Relaxed surfaces of Sb2Mn4O9 (P-3c1)

Miller indices refer to the conventional cell with roughly a = 5.3 Å, c = 14.3 Å. A slab's termination, or an adsorbate's site, needn't be the most stable one. Unless it was free, the lattice is the bulk crystal's, which may come from another functional.

A (0001) slab with OH added as an adsorbate (1 H, 8 Mn, 19 O and 4 Sb atoms, net moment 1 μB), relaxed in r2SCAN+U with the first 9 atoms held:
32
Lattice="5.358 0 0 -2.679 4.6402 0 0 0 27.9798" pbc="T T F"
Mn -0.001 3.098 6.39
O 3.664 0.109 6.807
O 0.935 1.417 6.808
O 3.435 3.125 6.809
Sb -0.002 0.003 7.714
Mn 2.677 1.55 8.081
O 1.489 0.024 9.161
O 4.592 1.283 9.162
O 1.95 3.342 9.161
Mn -0.002 3.096 10.03
Sb 5.356 0.003 10.665
O 0.741 1.588 11.503
O -1.682 3.205 11.502
O 0.933 4.495 11.503
Mn 2.676 1.547 12.43
Mn -0.004 3.094 13.057
O 1.744 0.149 13.98
O 4.344 1.439 13.974
O 1.934 3.044 13.982
Sb 5.351 0.001 14.797
Mn 2.672 1.543 15.485
O 0.689 1.309 16.298
O -1.889 3.372 16.312
O 1.191 4.589 16.299
Mn -0.003 3.09 17.374
Sb 2.68 4.63 17.747
O 1.757 0.065 18.591
O 4.507 1.471 18.638
O 1.777 3.133 18.584
Mn 2.693 1.579 19.348
O 3.162 2.329 20.901
H -1.245 2.388 21.043

A (0001) slab with O added as an adsorbate (8 Mn, 19 O and 4 Sb atoms), relaxed in r2SCAN+U with the first 9 atoms held:
31
Lattice="5.358 0 0 -2.679 4.6402 0 0 0 27.9798" pbc="T T F"
Mn -0.001 3.098 6.39
O 3.664 0.109 6.807
O 0.935 1.417 6.808
O 3.435 3.125 6.809
Sb -0.002 0.003 7.714
Mn 2.677 1.55 8.081
O 1.489 0.024 9.161
O 4.592 1.283 9.162
O 1.95 3.342 9.161
Mn -0.002 3.094 10.03
Sb 2.679 4.638 10.664
O 0.743 1.584 11.503
O -1.679 3.199 11.497
O 0.935 4.491 11.501
Mn 2.681 1.54 12.428
Mn 0.006 3.079 13.054
O 1.759 0.131 13.977
O 4.362 1.424 13.982
O 1.945 3.03 13.971
Sb 2.687 4.619 14.796
Mn 2.705 1.526 15.479
O 0.74 1.32 16.285
O -1.887 3.363 16.297
O 1.227 4.585 16.317
Mn -0.024 3.083 17.349
Sb 0.079 0.046 17.742
O 1.8 3.119 18.542
O -0.908 4.537 18.615
O -0.757 1.488 18.655
Mn 2.793 1.374 19.527
O 1.907 3.092 20.029

A (0001) slab with O added as an adsorbate (8 Mn, 19 O and 4 Sb atoms, net moment 2 μB), relaxed in r2SCAN+U with the first 9 atoms held:
31
Lattice="5.358 0 0 -2.679 4.6402 0 0 0 27.9798" pbc="T T F"
Mn -0.001 3.098 6.39
O 3.664 0.109 6.807
O 0.935 1.417 6.808
O 3.435 3.125 6.809
Sb -0.002 0.003 7.714
Mn 2.677 1.55 8.081
O 1.489 0.024 9.161
O 4.592 1.283 9.162
O 1.95 3.342 9.161
Mn -0.002 3.097 10.031
Sb -0.002 0.004 10.665
O 0.741 1.59 11.503
O -1.682 3.207 11.503
O 0.933 4.496 11.503
Mn 2.677 1.549 12.429
Mn -0.002 3.099 13.059
O 1.747 0.158 13.977
O 4.343 1.445 13.977
O 1.936 3.051 13.982
Sb -0.003 0.008 14.795
Mn 2.675 1.556 15.49
O 0.683 1.33 16.289
O -1.893 3.399 16.309
O 1.18 4.586 16.302
Mn -0.012 3.109 17.385
Sb -0.015 0.026 17.741
O 1.739 0.087 18.585
O 4.461 1.524 18.57
O 1.839 3.122 18.595
Mn 2.649 1.57 19.361
O 3.064 1.531 20.896

A (0001) slab with O2H added as an adsorbate (1 H, 8 Mn, 20 O and 4 Sb atoms, net moment 1 μB), relaxed in r2SCAN+U with the first 9 atoms held:
33
Lattice="5.358 0 0 -2.679 4.6402 0 0 0 27.9798" pbc="T T F"
Mn -0.001 3.098 6.39
O 3.664 0.109 6.807
O 0.935 1.417 6.808
O 3.435 3.125 6.809
Sb -0.002 0.003 7.714
Mn 2.677 1.55 8.081
O 1.489 0.024 9.161
O 4.592 1.283 9.162
O 1.95 3.342 9.161
Mn -0.003 3.097 10.029
Sb 5.354 0.004 10.665
O 0.738 1.59 11.502
O -1.684 3.206 11.502
O 0.93 4.497 11.501
Mn 2.673 1.549 12.43
Mn -0.008 3.097 13.057
O 1.741 0.154 13.977
O 4.338 1.442 13.978
O 1.928 3.048 13.981
Sb 5.348 0.004 14.795
Mn 2.666 1.554 15.49
O 0.679 1.317 16.294
O -1.902 3.391 16.311
O 1.173 4.588 16.306
Mn -0.021 3.087 17.391
Sb 5.329 0.013 17.743
O 1.713 0.032 18.614
O -0.865 1.504 18.622
O 1.828 3.107 18.597
Mn 2.601 1.532 19.391
O 2.858 0.798 21.08
O 3.201 2.18 21.302
H 2.407 2.543 21.734

A (0001) slab with O2H added as an adsorbate (1 H, 8 Mn, 20 O and 4 Sb atoms, net moment 1 μB), relaxed in r2SCAN+U with the first 9 atoms held:
33
Lattice="5.358 0 0 -2.679 4.6402 0 0 0 27.9798" pbc="T T F"
Mn -0.001 3.098 6.39
O 3.664 0.109 6.807
O 0.935 1.417 6.808
O 3.435 3.125 6.809
Sb -0.002 0.003 7.714
Mn 2.677 1.55 8.081
O 1.489 0.024 9.161
O 4.592 1.283 9.162
O 1.95 3.342 9.161
Mn -0.002 3.096 10.029
Sb -0.002 0.003 10.665
O 0.742 1.589 11.501
O -1.681 3.206 11.503
O 0.933 4.496 11.502
Mn 2.677 1.548 12.429
Mn -0.001 3.092 13.054
O 1.752 0.154 13.977
O 4.358 1.435 13.982
O 1.932 3.042 13.975
Sb 2.682 4.63 14.798
Mn 2.683 1.538 15.481
O 0.712 1.299 16.325
O -1.883 3.366 16.275
O 1.208 4.597 16.311
Mn 0.017 3.064 17.34
Sb -2.658 4.611 17.756
O 1.841 3.1 18.571
O -0.913 4.521 18.583
O 4.503 1.441 18.701
Mn 2.623 1.489 19.344
H -0.118 2.235 20.398
O 1.491 1.454 20.824
O 0.613 2.506 20.996

A (0001) slab with O2H added as an adsorbate (1 H, 8 Mn, 20 O and 4 Sb atoms, net moment 1 μB), relaxed in r2SCAN+U with the first 9 atoms held:
33
Lattice="5.358 0 0 -2.679 4.6402 0 0 0 27.9798" pbc="T T F"
Mn -0.001 3.098 6.39
O 3.664 0.109 6.807
O 0.935 1.417 6.808
O 3.435 3.125 6.809
Sb -0.002 0.003 7.714
Mn 2.677 1.55 8.081
O 1.489 0.024 9.161
O 4.592 1.283 9.162
O 1.95 3.342 9.161
Mn -0.002 3.097 10.03
Sb -0.002 0.003 10.665
O 0.741 1.589 11.502
O -1.681 3.206 11.503
O 0.933 4.497 11.503
Mn 2.677 1.549 12.43
Mn -0.002 3.094 13.056
O 1.749 0.153 13.979
O 4.351 1.438 13.982
O 1.935 3.045 13.974
Sb 2.678 4.636 14.797
Mn 2.68 1.544 15.485
O 0.702 1.317 16.312
O -1.896 3.379 16.293
O 1.193 4.585 16.307
Mn -0.009 3.101 17.377
Sb 0.006 0.007 17.745
O 4.444 1.503 18.586
O 1.825 3.146 18.624
O -0.961 4.601 18.629
Mn 2.688 1.603 19.376
O 1.761 1.61 20.975
H -0.388 4.421 21.059
O 2.762 0.619 21.231

A (0001) slab (8 Mn, 18 O and 4 Sb atoms), relaxed in r2SCAN+U with the first 9 atoms held:
30
Lattice="5.358 0 0 -2.679 4.6402 0 0 0 27.9798" pbc="T T F"
Mn -0.001 3.098 6.39
O 3.664 0.109 6.807
O 0.935 1.417 6.808
O 3.435 3.125 6.809
Sb -0.002 0.003 7.714
Mn 2.677 1.55 8.081
O 1.489 0.024 9.161
O 4.592 1.283 9.162
O 1.95 3.342 9.161
Mn -0.002 3.096 10.029
Sb -0.002 0.003 10.666
O 0.743 1.589 11.501
O -1.681 3.204 11.501
O 0.933 4.497 11.502
Mn 2.677 1.548 12.423
Mn -0.002 3.094 13.059
O 1.743 0.147 13.979
O 4.357 1.438 13.98
O 1.933 3.053 13.98
Sb 5.356 0 14.815
Mn 2.677 1.546 15.452
O 0.724 1.301 16.32
O -1.917 3.361 16.319
O 1.186 4.617 16.319
Mn -0.003 3.093 17.399
Sb 5.355 0 17.767
O -0.761 1.518 18.671
O 1.738 3.226 18.672
O -0.99 4.534 18.675
Mn 2.675 1.545 19.091
